Relaxed point defects in InP (F-43m)

Each is one defect in a periodic cell, named by the atoms that it adds and removes. Nearby atoms may have rearranged, and its site needn't be the most stable one. Unless it was free, the lattice is the bulk crystal's, which may come from another functional.

Co in place of one In atom (CoIn26P27, atomic moments summing to 1.9 μB), relaxed in r2SCAN:
54
Lattice="-8.8602 0 8.8602 0 8.8602 8.8602 -8.8602 8.8602 0" pbc="T T T"
In -2.902 0.008 2.902
In -5.906 2.953 2.954
P -4.431 4.423 4.429
P -7.378 7.382 4.412
P -10.327 10.333 4.418
In -2.958 2.953 5.902
In -11.818 5.913 5.905
In -5.903 5.927 5.901
In -8.853 8.859 5.898
In -5.959 0.009 5.957
In -8.884 2.928 5.958
P -7.377 4.429 7.379
P -10.335 7.384 7.385
P -4.411 7.382 7.378
P -13.303 10.333 7.394
P -7.379 10.332 7.383
P -10.34 13.28 7.38
In -11.76 2.926 8.836
In -5.958 2.929 8.883
In -8.86 5.909 8.861
In -11.824 8.857 8.867
In -5.897 8.859 8.854
In -8.861 11.813 8.86
In -11.775 14.804 8.869
Co -8.856 17.691 8.865
P -16.389 10.201 10.195
P -10.195 16.343 10.199
P -10.341 4.428 10.344
P -13.31 7.383 10.344
P -7.382 7.384 10.337
P -10.341 10.331 10.34
P -4.416 10.334 10.329
P -13.291 13.288 10.33
P -7.38 13.282 10.34
In -8.836 2.931 11.765
In -11.819 5.927 11.817
In -5.901 5.914 11.816
In -14.816 8.913 11.768
In -8.868 8.858 11.821
In -11.82 11.824 11.821
In -8.874 14.799 11.779
P -10.341 7.382 13.309
P -13.287 10.329 13.292
P -7.393 10.332 13.303
P -16.247 13.289 13.289
P -10.33 13.287 13.296
P -13.289 16.262 13.292
In -11.763 8.912 14.816
In -14.758 11.823 14.761
In -17.71 14.802 14.802
P -13.285 13.287 16.253
P -10.186 10.197 16.391
P -16.385 16.343 16.382
In -14.805 14.803 17.708

Co in place of one In atom (CoIn26P27, charge +2), loosely relaxed in r2SCAN:
54
Lattice="-8.8602 0 8.8602 0 8.8602 8.8602 -8.8602 8.8602 0" pbc="T T T"
In -2.932 2.917 0.038
In -5.94 5.938 0.014
In -2.957 0.033 2.94
In -0.053 2.918 2.916
In -5.917 2.981 2.945
In -8.851 5.937 2.923
In -5.956 8.839 2.905
In -2.975 5.912 2.956
P -4.438 4.426 4.423
P -7.403 7.386 4.43
P -10.344 10.318 4.443
In -5.924 0.034 5.903
In -8.828 2.915 5.929
In -2.964 2.98 5.898
In -5.905 5.912 5.886
In -0.032 5.938 5.918
In -2.924 8.841 5.937
In -8.871 8.852 5.924
In -5.921 11.801 5.903
P -7.396 4.432 7.379
P -10.346 7.364 7.375
P -4.448 7.387 7.386
P -13.279 10.317 7.378
P -7.393 10.328 7.378
P -10.331 13.286 7.39
In -5.946 2.918 8.804
In -2.942 5.939 8.828
In -11.797 8.852 8.849
In -8.87 5.918 8.851
In -5.941 8.854 8.854
In -8.87 11.793 8.851
Co -8.864 17.648 8.857
P -16.491 10.115 10.09
P -10.178 16.445 10.16
P -10.341 4.432 10.327
P -13.29 7.385 10.318
P -7.393 7.366 10.329
P -10.345 10.329 10.327
P -4.458 10.318 10.329
P -13.304 13.266 10.325
P -7.407 13.285 10.315
In -5.924 5.894 11.796
In -8.868 8.854 11.779
In -11.819 11.8 11.8
P -10.335 7.387 13.274
P -13.299 10.326 13.283
P -7.393 10.319 13.262
P -16.255 13.266 13.278
P -10.341 13.264 13.287
P -13.298 16.213 13.285
In -11.815 14.749 14.767
P -13.294 13.264 16.242
P -16.423 16.445 16.403
P -10.103 10.106 16.481

Co in place of one In atom (CoIn26P27, charge -2, atomic moments summing to 1.8 μB), relaxed in r2SCAN:
54
Lattice="-8.8602 0 8.8602 0 8.8602 8.8602 -8.8602 8.8602 0" pbc="T T T"
P -4.428 4.425 4.431
P -7.379 7.373 4.408
P -10.336 10.333 4.417
In -5.914 5.915 5.913
In -8.854 8.856 5.888
In -11.804 11.814 5.915
P -7.379 4.399 7.379
P -10.333 7.373 7.385
P -4.409 7.374 7.383
P -13.302 10.334 7.385
P -7.384 10.336 7.386
P -10.337 13.311 7.382
Co -8.869 0.077 8.853
In -8.86 5.879 8.861
In -11.831 8.855 8.865
In -5.89 8.859 8.856
In -14.82 11.752 8.914
In -8.859 11.843 8.863
In -11.744 14.841 8.922
P -16.368 10.183 10.212
P -10.169 16.41 10.17
P -10.34 4.398 10.343
P -13.31 7.375 10.344
P -7.383 7.373 10.337
P -10.336 10.334 10.337
P -4.414 10.332 10.342
P -13.287 13.287 10.323
P -7.378 13.314 10.341
In -8.926 14.84 11.745
In -11.743 17.666 11.745
In -11.805 5.915 11.807
In -14.812 8.921 11.77
In -8.863 8.859 11.831
In -17.665 11.751 11.761
In -11.824 11.828 11.827
In -5.917 11.814 11.805
In -14.755 14.751 11.826
P -10.336 7.375 13.313
P -13.286 10.323 13.292
P -7.378 10.331 13.308
P -16.257 13.287 13.294
P -10.323 13.289 13.291
P -13.29 16.252 13.291
In -11.77 8.915 14.81
In -14.753 11.826 14.754
In -8.914 11.756 14.812
In -17.656 14.842 14.838
In -11.826 14.752 14.756
In -14.835 17.665 14.84
P -13.292 13.288 16.258
P -10.219 10.197 16.361
P -16.407 16.411 16.417
In -11.768 11.756 17.667
In -14.833 14.842 17.658

Co in place of one In atom (CoIn26P27, charge -4), loosely relaxed in r2SCAN:
54
Lattice="-8.8602 0 8.8602 0 8.8602 8.8602 -8.8602 8.8602 0" pbc="T T T"
In -5.917 3.004 2.943
P -4.423 4.473 4.437
P -7.388 7.402 4.403
P -10.345 10.357 4.426
In -2.929 3.003 5.927
In -5.917 5.96 5.929
In -8.86 8.874 5.887
P -7.364 4.408 7.387
P -10.33 7.376 7.389
P -4.392 7.405 7.404
P -13.286 10.358 7.377
P -7.378 10.354 7.386
P -10.322 13.36 7.4
In -8.852 5.871 8.868
In -11.827 8.874 8.863
In -5.88 8.879 8.871
In -8.856 11.865 8.866
Co -8.846 17.628 8.876
In -14.862 11.703 8.964
In -11.727 14.876 8.977
P -16.52 10.06 10.056
P -10.142 16.507 10.156
P -13.313 7.401 10.332
P -7.376 7.381 10.346
P -10.331 10.354 10.348
P -13.298 13.279 10.318
P -7.387 13.357 10.334
P -10.335 4.406 10.354
P -4.415 10.357 10.36
In -14.871 8.988 11.705
In -17.615 11.703 11.713
In -8.968 14.874 11.737
In -11.789 5.959 11.805
In -8.849 8.879 11.847
In -14.756 14.732 11.825
In -11.754 17.664 11.766
In -11.838 11.841 11.857
P -10.318 7.406 13.332
P -13.282 10.3 13.298
P -7.358 10.357 13.309
P -16.264 13.28 13.281
P -10.294 13.273 13.316
P -13.283 16.218 13.299
In -14.728 11.84 14.739
In -11.812 14.723 14.767
In -14.811 17.666 14.831
In -11.691 9 14.893
In -8.948 11.699 14.891
In -17.602 14.878 14.857
P -13.268 13.274 16.283
P -16.422 16.508 16.442
P -10.029 10.047 16.553
In -11.694 11.699 17.629
In -14.842 14.872 17.615

Co in place of one In atom (CoIn26P27, charge -3, atomic moments summing to 1 μB), relaxed in r2SCAN:
54
Lattice="-8.8602 0 8.8602 0 8.8602 8.8602 -8.8602 8.8602 0" pbc="T T T"
P -4.424 4.43 4.424
P -7.385 7.37 4.397
P -10.33 10.341 4.404
In -5.914 5.923 5.911
In -8.853 8.857 5.874
In -11.801 11.814 5.911
P -7.378 4.403 7.381
P -10.335 7.375 7.375
P -4.397 7.369 7.384
P -13.307 10.341 7.384
P -7.372 10.33 7.375
P -10.33 13.307 7.38
Co -8.851 0.024 8.861
In -8.855 5.886 8.857
In -11.837 8.856 8.86
In -5.873 8.858 8.852
In -14.85 11.739 8.942
In -8.856 11.83 8.856
In -11.726 14.837 8.939
P -16.44 10.121 10.134
P -10.126 16.441 10.125
P -10.331 4.401 10.335
P -13.316 7.372 10.329
P -7.37 7.376 10.339
P -10.339 10.33 10.341
P -4.402 10.342 10.333
P -13.289 13.28 10.321
P -7.38 13.309 10.33
In -14.845 8.942 11.732
In -17.628 11.74 11.726
In -8.944 14.838 11.724
In -11.723 17.665 11.724
In -11.799 5.925 11.797
In -8.859 8.856 11.837
In -11.835 11.823 11.84
In -5.915 11.814 11.8
In -14.743 14.744 11.828
P -10.327 7.371 13.317
P -13.283 10.297 13.289
P -7.383 10.34 13.311
P -16.247 13.281 13.284
P -10.315 13.278 13.293
P -13.283 16.264 13.289
In -14.733 11.822 14.739
In -11.824 14.74 14.746
In -11.727 8.941 14.845
In -17.63 14.838 14.846
In -14.847 17.666 14.848
In -8.946 11.735 14.854
P -13.278 13.279 16.257
P -10.125 10.11 16.45
P -16.446 16.441 16.447
In -11.719 11.736 17.629
In -14.846 14.839 17.629

Co in place of one In atom (CoIn26P27, charge -1, atomic moments summing to 2.6 μB), relaxed in r2SCAN:
54
Lattice="-8.8602 0 8.8602 0 8.8602 8.8602 -8.8602 8.8602 0" pbc="T T T"
In -5.911 2.961 2.95
P -4.431 4.438 4.43
P -7.382 7.386 4.414
P -10.337 10.341 4.419
In -2.952 2.961 5.907
In -5.912 5.924 5.909
In -8.861 8.865 5.895
P -7.381 4.419 7.38
P -10.336 7.379 7.382
P -4.416 7.387 7.382
P -13.299 10.342 7.384
P -7.38 10.336 7.382
P -10.338 13.3 7.384
In -8.859 5.899 8.86
In -11.824 8.865 8.859
In -5.898 8.864 8.861
In -14.817 11.772 8.889
In -8.859 11.828 8.86
In -11.775 14.814 8.889
Co -8.856 17.687 8.864
P -16.374 10.214 10.204
P -10.231 16.358 10.229
P -10.338 4.421 10.341
P -13.303 7.386 10.34
P -7.382 7.379 10.342
P -10.338 10.337 10.339
P -4.42 10.34 10.338
P -13.288 13.282 10.323
P -7.382 13.303 10.339
In -11.81 5.924 11.81
In -14.816 8.909 11.764
In -8.86 8.866 11.826
In -17.69 11.772 11.762
In -11.823 11.822 11.826
In -14.76 14.755 11.819
In -8.895 14.813 11.774
In -11.776 17.702 11.774
P -10.337 7.385 13.306
P -13.288 10.318 13.294
P -7.381 10.341 13.303
P -16.258 13.284 13.29
P -10.321 13.283 13.294
P -13.289 16.246 13.291
In -11.762 8.907 14.819
In -14.757 11.824 14.757
In -8.893 11.768 14.819
In -17.689 14.813 14.807
In -11.82 14.755 14.762
In -14.804 17.702 14.806
P -13.288 13.281 16.261
P -10.2 10.208 16.383
P -16.349 16.358 16.351
In -11.761 11.769 17.691
In -14.806 14.814 17.688

Co in place of one In atom (CoIn26P27, charge +1, atomic moments summing to 2.5 μB), relaxed in r2SCAN:
54
Lattice="-8.8602 0 8.8602 0 8.8602 8.8602 -8.8602 8.8602 0" pbc="T T T"
In -11.762 8.86 2.905
P -4.433 4.416 4.428
P -7.38 7.375 4.417
P -10.33 10.332 4.415
In -2.957 2.955 5.904
In -11.819 5.916 5.903
In -5.903 5.928 5.905
In -8.858 8.871 5.895
In -8.891 2.931 5.96
P -7.38 4.423 7.38
P -10.337 7.378 7.384
P -4.415 7.379 7.384
P -13.308 10.331 7.39
P -7.377 10.327 7.377
P -10.337 13.274 7.38
In -11.758 2.93 8.831
In -5.958 2.931 8.886
In -8.859 5.915 8.861
In -11.827 8.871 8.862
In -5.897 8.872 8.859
In -8.86 11.818 8.86
In -11.773 14.806 8.87
Co -8.857 17.707 8.864
P -16.377 10.198 10.206
P -10.201 16.341 10.2
P -10.339 4.424 10.342
P -13.305 7.377 10.341
P -7.38 7.377 10.34
P -10.343 10.325 10.343
P -4.409 10.33 10.329
P -13.292 13.284 10.328
P -7.381 13.276 10.34
In -8.834 2.931 11.764
In -11.818 5.927 11.816
In -14.813 8.914 11.77
In -8.861 8.873 11.824
In -11.822 11.834 11.823
In -5.906 11.813 11.811
In -14.76 14.776 11.821
In -8.875 14.808 11.775
P -10.337 7.377 13.302
P -13.287 10.318 13.292
P -7.39 10.333 13.309
P -16.252 13.283 13.289
P -10.327 13.284 13.296
P -13.288 16.256 13.292
In -11.764 8.911 14.814
In -5.958 8.86 14.815
In -14.756 11.833 14.758
In -17.708 14.807 14.805
P -13.286 13.283 16.257
P -10.199 10.192 16.379
P -16.382 16.342 16.379
In -14.809 14.809 17.707
